Relaxed structures: P6/mmm SrPd5(0001) on Fm-3m Ir2P(100)

3 cells of SrPd5(0001) on 5 of Ir2P(100), with [11-20] along [001]; the film is strained by +2.7% and −1.2% in the plane and −0.4% along its normal. The learned potential PET-MAD placed the film on the substrate, for up to three pairs of terminations. DFT then relaxed up to 6 Å on each side of the interface, with the rest of the substrate held and the rest of the film rigid, and the same atoms of each slab alone.

The interface (50 Ir, 25 P, 45 Pd and 9 Sr atoms), relaxed in r2SCAN+rVV10:
129
Lattice="3.911 3.911 0 -11.733 7.822 0 0 0 38.4" pbc="T T F"
P -1.955 1.954 6.694
P -5.866 5.864 6.694
P -1.955 5.864 6.694
P -9.777 9.775 6.694
P -5.866 9.775 6.694
Ir 0.002 1.954 7.941
Ir -5.864 3.909 7.941
Ir -1.953 3.909 7.941
Ir 1.958 3.909 7.941
Ir -7.82 5.864 7.941
Ir -3.909 5.864 7.941
Ir 0.002 5.864 7.941
Ir -9.775 7.82 7.941
Ir -5.864 7.82 7.941
Ir -7.82 9.775 7.941
P -3.909 3.911 9.323
P 0.002 3.911 9.323
P -11.731 7.822 9.323
P -7.82 7.822 9.323
P -3.909 7.822 9.323
Ir 0.002 1.955 10.707
Ir -5.864 3.91 10.706
Ir -1.953 3.91 10.706
Ir 1.958 3.91 10.706
Ir -7.82 5.866 10.707
Ir -3.909 5.866 10.707
Ir 0.002 5.866 10.707
Ir -9.775 7.821 10.706
Ir -5.864 7.821 10.706
Ir -7.82 9.777 10.707
P -1.956 1.956 12.077
P 1.956 1.956 12.077
P -5.867 5.867 12.077
P -1.956 5.867 12.077
P -5.867 9.777 12.077
Ir 0 1.956 13.459
Ir -5.866 3.911 13.459
Ir -1.956 3.911 13.459
Ir 1.955 3.911 13.459
Ir -7.822 5.867 13.459
Ir -3.911 5.867 13.459
Ir 0 5.867 13.459
Ir -9.777 7.822 13.459
Ir -5.867 7.822 13.459
Ir -7.822 9.777 13.459
P -3.907 3.909 14.834
P -0.003 3.909 14.835
P -7.825 7.825 14.835
P -3.904 7.829 14.833
P -7.824 11.729 14.835
Ir -0.005 1.953 16.21
Ir -5.852 3.928 16.204
Ir -1.963 3.904 16.223
Ir 1.953 3.906 16.209
Ir -7.807 5.882 16.205
Ir -3.902 5.879 16.212
Ir -0.006 5.858 16.219
Ir -9.79 7.814 16.217
Ir -5.854 7.83 16.213
Ir -7.832 9.767 16.223
P -1.957 1.943 17.598
P 1.941 1.954 17.598
P -5.835 5.896 17.606
P -1.965 5.867 17.589
P -5.867 9.766 17.591
Ir -0.008 1.942 18.949
Ir -5.86 3.924 18.915
Ir 1.941 3.904 18.947
Ir -7.806 5.877 18.913
Ir -1.971 3.91 18.992
Ir -3.897 5.9 18.958
Ir -0.006 5.875 18.963
Ir -9.773 7.816 18.959
Ir -5.833 7.834 18.967
Ir -7.824 9.76 18.987
Pd -3.727 8.013 20.848
Pd -0.009 0.011 20.882
Pd -2.026 1.981 20.922
Pd 0.014 3.9 20.886
Pd -4.035 3.968 20.853
Pd -1.967 5.873 20.893
Pd -7.763 7.7 20.852
Pd -9.744 9.706 20.926
Pd -5.863 9.768 20.89
Pd -7.987 5.842 22.901
Pd -2.008 7.691 22.9
Pd -0.441 2.321 22.982
Pd 2.273 3.523 22.965
Pd -2.713 4.522 23.017
Pd -7.301 9.105 22.993
Sr -5.086 6.705 23.092
Sr 0.173 5.56 23.477
Sr -10.133 8.038 23.482
Pd -1.05 0.942 25.227
Pd 0.895 2.911 25.226
Pd -1.708 3.525 25.214
Pd -4.355 4.205 25.166
Pd -6.956 4.825 25.171
Pd -2.418 6.151 25.174
Pd -7.579 7.43 25.154
Pd -5.636 9.362 25.164
Pd -8.259 10.074 25.217
Sr 0.233 5.497 27.302
Sr -4.982 6.801 27.302
Sr -10.197 8.105 27.302
Pd -0.633 2.453 27.385
Pd 2.404 3.328 27.384
Pd -2.811 4.632 27.384
Pd -8.026 5.935 27.384
Pd -1.936 7.667 27.385
Pd -7.151 8.971 27.385
Pd -1.068 0.936 29.55
Pd 0.887 2.89 29.549
Pd -1.722 3.543 29.54
Pd -4.328 4.194 29.549
Pd -6.936 4.847 29.54
Pd -2.372 6.151 29.55
Pd -7.587 7.454 29.55
Pd -5.632 9.409 29.549
Pd -8.24 10.061 29.54
Sr 0.233 5.502 31.429
Sr -4.982 6.806 31.429
Sr -10.196 8.11 31.429
Pd -0.656 2.485 31.745
Pd 2.428 3.307 31.744
Pd -2.787 4.61 31.744
Pd -8.002 5.914 31.744
Pd -1.96 7.699 31.745
Pd -7.175 9.003 31.745

The strained slab of P6/mmm SrPd5(0001) alone (45 Pd and 9 Sr atoms), relaxed in r2SCAN+rVV10:
54
Lattice="3.911 3.911 0 -11.733 7.822 0 0 0 24" pbc="T T F"
Pd -1.072 0.933 6.627
Pd 0.888 2.886 6.622
Pd -1.718 3.542 6.576
Pd -4.327 4.189 6.622
Pd -6.933 4.846 6.576
Pd -2.375 6.148 6.627
Pd -7.59 7.451 6.627
Pd -5.631 9.404 6.622
Pd -8.236 10.06 6.576
Sr 0.235 5.495 8.598
Sr -4.98 6.798 8.598
Sr -10.195 8.102 8.598
Pd -0.646 2.471 8.77
Pd 2.42 3.303 8.77
Pd -2.795 4.607 8.77
Pd -8.009 5.911 8.77
Pd -1.95 7.685 8.77
Pd -7.164 8.989 8.77
Pd -1.069 0.931 10.903
Pd 0.886 2.887 10.906
Pd -1.721 3.538 10.924
Pd -4.328 4.191 10.906
Pd -6.936 4.842 10.924
Pd -2.373 6.146 10.903
Pd -7.587 7.449 10.903
Pd -5.632 9.405 10.906
Pd -8.239 10.057 10.924
Sr 0.234 5.493 13
Sr -4.981 6.796 13
Sr -10.195 8.1 13
Pd -0.632 2.448 13.083
Pd 2.405 3.323 13.082
Pd -2.81 4.627 13.082
Pd -8.025 5.931 13.082
Pd -1.935 7.662 13.083
Pd -7.15 8.966 13.083
Pd -1.067 0.931 15.248
Pd 0.888 2.885 15.247
Pd -1.721 3.538 15.238
Pd -4.327 4.189 15.247
Pd -6.936 4.842 15.238
Pd -2.371 6.146 15.248
Pd -7.585 7.449 15.248
Pd -5.631 9.404 15.247
Pd -8.239 10.057 15.238
Sr 0.234 5.497 17.127
Sr -4.981 6.801 17.127
Sr -10.195 8.105 17.127
Pd -0.655 2.48 17.443
Pd 2.429 3.302 17.442
Pd -2.786 4.606 17.442
Pd -8.001 5.909 17.442
Pd -1.959 7.694 17.443
Pd -7.173 8.998 17.443

The interface (50 Ir, 25 P, 45 Pd and 9 Sr atoms), relaxed in r2SCAN+rVV10:
129
Lattice="3.911 3.911 0 -11.733 7.822 0 0 0 38.4" pbc="T T F"
P -1.955 1.954 6.575
P -5.866 5.864 6.575
P -1.955 5.864 6.575
P -9.777 9.775 6.575
P -5.866 9.775 6.575
Ir 0.002 1.954 7.822
Ir -5.864 3.909 7.822
Ir -1.953 3.909 7.822
Ir 1.958 3.909 7.822
Ir -7.82 5.864 7.822
Ir -3.909 5.864 7.822
Ir 0.002 5.864 7.822
Ir -9.775 7.82 7.822
Ir -5.864 7.82 7.822
Ir -7.82 9.775 7.822
P -3.909 3.911 9.204
P 0.002 3.911 9.204
P -11.731 7.822 9.204
P -7.82 7.822 9.204
P -3.909 7.822 9.204
Ir 0.002 1.955 10.588
Ir -5.864 3.91 10.587
Ir -1.953 3.91 10.587
Ir 1.958 3.91 10.587
Ir -7.82 5.866 10.588
Ir -3.909 5.866 10.588
Ir 0.002 5.866 10.588
Ir -9.775 7.821 10.587
Ir -5.864 7.821 10.587
Ir -7.82 9.777 10.588
P -1.956 1.956 11.958
P 1.956 1.956 11.958
P -5.867 5.867 11.958
P -1.956 5.867 11.958
P -5.867 9.777 11.958
Ir 0 1.956 13.341
Ir -5.866 3.911 13.341
Ir -1.956 3.911 13.341
Ir 1.955 3.911 13.341
Ir -7.822 5.867 13.341
Ir -3.911 5.867 13.341
Ir 0 5.867 13.341
Ir -9.777 7.822 13.341
Ir -5.867 7.822 13.341
Ir -7.822 9.777 13.341
P 0.001 0 14.719
P -3.91 3.909 14.719
P 0.005 3.905 14.715
P -7.825 7.827 14.715
P -3.912 7.823 14.719
Ir 0.013 1.95 16.091
Ir -1.946 3.911 16.092
Ir 1.961 3.898 16.091
Ir -7.819 5.877 16.095
Ir -3.912 5.865 16.099
Ir -0.001 5.854 16.092
Ir -9.779 7.833 16.092
Ir -5.875 7.82 16.091
Ir -1.955 7.819 16.1
Ir -7.832 9.783 16.091
P -1.954 1.953 17.452
P -1.939 5.849 17.498
P -5.882 5.879 17.5
P -9.777 9.774 17.548
P -5.867 9.775 17.454
Ir -0.04 1.966 18.825
Ir -5.86 3.91 18.817
Ir -2.025 3.903 18.841
Ir 1.95 3.956 18.826
Ir -7.834 5.753 18.843
Ir -3.907 5.864 18.809
Ir 0.01 5.954 18.836
Ir -9.752 7.771 18.827
Ir -5.812 7.819 18.835
Ir -7.78 9.775 18.825
Pd -4.119 4.13 20.83
Pd -3.682 7.59 20.831
Pd -2.083 2.088 20.868
Pd -5.727 9.629 20.872
Pd 0.817 3.097 21.001
Pd -8.6 8.614 20.999
Sr -11.719 7.818 21.427
Sr -1.307 5.229 21.568
Sr -6.486 6.481 21.568
Pd -5.852 3.901 23.08
Pd -3.896 5.858 23.078
Pd -9.761 9.768 23.144
Pd -0.641 2.591 23.217
Pd -3.232 3.239 23.17
Pd 1.327 4.558 23.215
Pd -9.119 7.156 23.215
Pd -4.562 8.475 23.172
Pd -7.152 9.124 23.221
Pd -4.354 4.357 25.322
Pd -3.439 7.357 25.322
Pd -2.169 2.176 25.376
Pd 0.905 3.012 25.365
Pd -8.699 8.699 25.365
Pd -5.623 9.541 25.377
Sr -1.285 5.201 25.514
Sr -6.505 6.512 25.514
Sr -7.808 11.722 25.467
Pd -0.636 2.595 27.547
Pd -3.245 3.249 27.537
Pd 1.32 4.553 27.546
Pd -3.894 5.857 27.546
Pd -9.109 7.161 27.546
Pd -1.94 7.809 27.547
Pd -4.549 8.463 27.537
Pd -7.154 9.113 27.547
Pd -9.764 9.767 27.537
Pd -2.163 2.176 29.695
Pd 0.895 3.03 29.693
Pd -4.32 4.334 29.693
Pd -3.467 7.391 29.695
Pd -8.681 8.694 29.695
Pd -5.624 9.548 29.693
Sr -1.286 5.211 29.79
Sr -6.501 6.514 29.79
Sr -11.716 7.818 29.79
Pd -0.639 2.607 31.863
Pd -3.25 3.252 31.899
Pd -5.854 3.91 31.863
Pd 1.322 4.556 31.862
Pd -3.893 5.86 31.862
Pd -9.108 7.164 31.862
Pd -4.553 8.467 31.899
Pd -7.157 9.125 31.863
Pd -9.768 9.771 31.899

The strained slab of P6/mmm SrPd5(0001) alone (45 Pd and 9 Sr atoms), relaxed in r2SCAN+rVV10:
54
Lattice="3.911 3.911 0 -11.733 7.822 0 0 0 24" pbc="T T F"
Pd -2.175 2.186 6.532
Pd 0.912 3.006 6.533
Pd -4.305 4.307 6.533
Pd -3.472 7.408 6.532
Pd -8.696 8.703 6.532
Pd -5.599 9.531 6.533
Sr -1.285 5.203 6.87
Sr -6.494 6.511 6.871
Sr -11.714 7.809 6.868
Pd -0.631 2.594 8.744
Pd -5.844 3.899 8.746
Pd 1.325 4.55 8.745
Pd -3.888 5.855 8.743
Pd -9.103 7.159 8.748
Pd -7.148 9.114 8.741
Pd -3.238 3.247 8.76
Pd -4.541 8.463 8.76
Pd -9.756 9.765 8.76
Pd -2.144 2.157 10.918
Pd 0.882 3.033 10.918
Pd -4.331 4.338 10.918
Pd -3.449 7.37 10.918
Pd -8.661 8.677 10.918
Pd -5.637 9.55 10.918
Sr -1.283 5.202 11.005
Sr -6.498 6.505 11.007
Sr -11.712 7.81 11.005
Pd -0.63 2.591 13.09
Pd -3.239 3.245 13.081
Pd 1.327 4.549 13.089
Pd -3.888 5.853 13.089
Pd -9.103 7.157 13.089
Pd -1.934 7.805 13.09
Pd -4.543 8.459 13.081
Pd -7.148 9.109 13.09
Pd -9.758 9.763 13.081
Pd -2.157 2.172 15.238
Pd 0.901 3.026 15.236
Pd -4.314 4.33 15.236
Pd -3.461 7.386 15.238
Pd -8.675 8.69 15.238
Pd -5.617 9.544 15.236
Sr -1.28 5.207 15.333
Sr -6.495 6.51 15.333
Sr -11.71 7.814 15.333
Pd -0.633 2.603 17.406
Pd -3.244 3.248 17.442
Pd -5.848 3.906 17.406
Pd 1.328 4.552 17.405
Pd -3.887 5.856 17.405
Pd -9.102 7.16 17.405
Pd -4.547 8.463 17.442
Pd -7.151 9.121 17.406
Pd -9.762 9.767 17.442

The interface (50 Ir, 25 P, 45 Pd and 9 Sr atoms), relaxed in r2SCAN+rVV10:
129
Lattice="3.911 3.911 0 -11.733 7.822 0 0 0 38.4" pbc="T T F"
Ir 0.017 1.954 6.921
Ir -5.856 3.909 6.922
Ir -1.945 3.909 6.922
Ir 1.966 3.909 6.922
Ir -7.805 5.865 6.921
Ir -3.894 5.865 6.921
Ir 0.017 5.865 6.921
Ir -9.767 7.82 6.922
Ir -5.856 7.82 6.922
Ir -7.805 9.776 6.921
P -3.904 3.913 8.173
P 0.007 3.913 8.173
P -11.726 7.824 8.173
P -7.815 7.824 8.173
P -3.904 7.824 8.173
Ir 0.002 1.956 9.599
Ir -5.864 3.911 9.599
Ir -1.953 3.911 9.599
Ir 1.958 3.911 9.599
Ir -7.82 5.867 9.599
Ir -3.909 5.868 9.599
Ir 0.002 5.867 9.599
Ir -9.775 7.822 9.599
Ir -5.864 7.822 9.599
Ir -7.82 9.778 9.599
P -1.955 1.956 10.967
P 1.956 1.956 10.967
P -5.866 5.867 10.967
P -1.955 5.867 10.967
P -5.866 9.778 10.967
Ir 0 1.956 12.34
Ir -5.866 3.911 12.34
Ir -1.956 3.911 12.34
Ir 1.955 3.911 12.34
Ir -7.822 5.867 12.34
Ir -3.911 5.867 12.34
Ir 0 5.867 12.34
Ir -9.777 7.822 12.34
Ir -5.867 7.822 12.34
Ir -7.822 9.777 12.34
P 0 0 13.723
P -3.911 3.911 13.723
P 0 3.911 13.723
P -7.822 7.822 13.723
P -3.911 7.822 13.723
Ir 0.004 1.957 15.094
Ir -1.96 3.905 15.107
Ir 1.956 3.916 15.101
Ir -7.826 5.863 15.103
Ir -3.911 5.864 15.108
Ir -0.008 5.863 15.101
Ir -9.779 7.816 15.089
Ir -5.871 7.819 15.109
Ir -1.958 7.82 15.102
Ir -7.828 9.777 15.116
P -1.966 1.952 16.477
P 1.963 1.966 16.476
P -5.869 5.865 16.481
P -1.96 5.86 16.486
P -5.878 9.759 16.485
Ir -0.015 1.952 17.85
Ir -9.77 7.836 17.839
Ir -1.956 3.906 17.901
Ir 1.933 3.899 17.891
Ir -3.911 5.849 17.894
Ir -7.845 5.854 17.871
Ir -0.005 5.88 17.88
Ir -5.872 7.795 17.911
Ir -1.976 7.825 17.88
Ir -7.803 9.77 17.952
P 0.026 0.04 19.14
P -3.944 3.906 19.229
P -0.018 3.905 19.199
P -7.896 7.787 19.209
P -3.909 7.821 19.229
Pd -9.923 7.418 20.548
Pd 0.135 2.087 20.617
Pd -2.178 4.306 20.645
Pd 0.26 5.708 20.637
Pd -7.582 5.82 20.615
Pd -4.659 6.059 20.565
Pd -1.95 7.317 20.599
Pd -6.192 8.475 20.576
Pd 2.297 3.835 20.667
Pd 0.185 0.296 22.716
Pd -4.217 4.489 22.706
Pd 0.763 3.542 22.788
Pd -1.28 5.623 22.83
Pd -6.383 6.847 22.767
Pd -5.545 9.924 22.781
Sr -8.604 9.125 22.881
Sr -2.028 2.454 23.213
Sr -3.454 7.725 23.228
Pd 0.543 1.859 24.968
Pd -4.723 3.166 25.03
Pd 2.474 3.804 24.959
Pd -0.159 4.479 25.047
Pd -2.774 5.106 25
Pd -5.362 5.756 24.975
Pd -7.959 6.471 24.984
Pd -10.565 7.083 24.989
Pd -6.009 8.393 24.994
Sr -2.103 2.517 27.101
Sr -3.406 7.732 27.101
Sr -8.621 9.036 27.101
Pd 0.068 0.348 27.183
Pd 0.943 3.383 27.184
Pd -4.272 4.687 27.184
Pd -1.236 5.563 27.183
Pd -6.45 6.866 27.183
Pd -5.575 9.902 27.184
Pd 0.507 1.867 29.349
Pd -4.707 3.17 29.349
Pd 2.462 3.821 29.348
Pd -0.146 4.474 29.339
Pd -2.753 5.125 29.348
Pd -5.361 5.778 29.339
Pd -7.967 6.428 29.348
Pd -10.576 7.081 29.339
Pd -6.011 8.385 29.349
Sr -2.102 2.522 31.228
Sr -3.406 7.737 31.228
Sr -8.621 9.04 31.228
Pd 0.092 0.327 31.543
Pd 0.919 3.415 31.544
Pd -4.295 4.719 31.544
Pd -1.212 5.541 31.543
Pd -6.426 6.845 31.543
Pd -5.599 9.934 31.544
